Trigonal RaSrBr4 from first principles

The starting structure is a guess, made by putting other elements into another crystal's structure, with its cell estimated from like compounds, by learned potentials and a fit to DFT's volumes.

Method
We optimised the atoms and lattice with plane-wave r2SCAN in our DFT code, keeping the symmetry. We then ran the hybrid HSE06 (VASP) and LDA+SOC (VASP) on the result. For comparison we relaxed it with PBEsol (our DFT code).

Computing times, on virtual CPUs of a shared AMD EPYC server
Method | k-points | One run
r2SCAN (our DFT code) | 5×5×5 | 43 s on 1 CPU
PBEsol (our DFT code) | 5×5×5 | 27 s on 1 CPU
LDA+SOC (VASP) | 5×5×5 | not given
r2SCAN+rVV10 (VASP) | 5×5×5 | not given
TASK (VASP) | 5×5×5 | not given
M08-SO (VASP) | 3×3×3 | not given
HSE06 (VASP) | 3×3×3 | not given
HSE06+BSE (VASP) | 5×5×5 | not given
One run is the wall time to compute the 6-atom cell from scratch, at fixed geometry with those k-points, plus any analysis of its bands, orbitals and charges, which differs between methods. The time of a method with +BSE in its name includes its semilocal bands and screening, but not the run whose gap it borrows.

The formation energy's elemental references include the Br2 molecule.

Structure
The crystal is trigonal (R-3m). Its primitive cell in POSCAR format:
RaSrBr4
1.0
2.7171 -4.7061 0
-2.7171 -4.7061 0
2.7171 1.5687 -8.7957
Br Sr Ra
4 1 1
Direct
0.1301 0.7397 0.6096
0.8699 0.2603 0.3904
0.3802 0.2397 0.8595
0.6198 0.7603 0.1405
0.5 0 0.5
0 0 0

Ra has 8 Br at 3.37 to 3.43 Å; Sr has 8 Br at 3.16 to 3.28 Å.

Properties
Property | Method and value
Band gap (eV) | r2SCAN gives 4.74, HSE06 gives 5.24, PBEsol gives 4.08, LDA+SOC gives 3.70
Formation energy (eV/atom) | r2SCAN gives −2.567, PBEsol gives −2.307
Volume per atom (Å³) | r2SCAN gives 37.49, PBEsol gives 35.78
Mean static permittivity | r2SCAN gives 8.1, PBEsol gives 8.5
Bulk modulus (GPa) | PBEsol gives 29
Harmonic-mean electron mass (m_e) | r2SCAN gives 0.321, PBEsol gives 0.299

In r2SCAN the gap is indirect; the valence edge is mainly Br p; the conduction edge is mainly Ra s and Br s. TASK in the program VASP disagrees on the harmonic-mean electron mass, giving 0.735 m_e. Excitons were added by the Bethe-Salpeter equation (HSE06+BSE, in VASP), on PBEsol bands moved rigidly to the gap of HSE06. The equation's k-mesh and limited bands can put its refractive index 5% off, or 10% near the absorption edge. HSE06's gap is often 1 to 3 eV too narrow in a wide-gap crystal, and about 1 eV in a thin film, which puts the excitons too low by as much, and an index up to 15% too high. In HSE06+BSE, the mean refractive index at 589 nm is 1.96.

Stability
At 0 K, r2SCAN finds no imaginary vibration at the zone centre.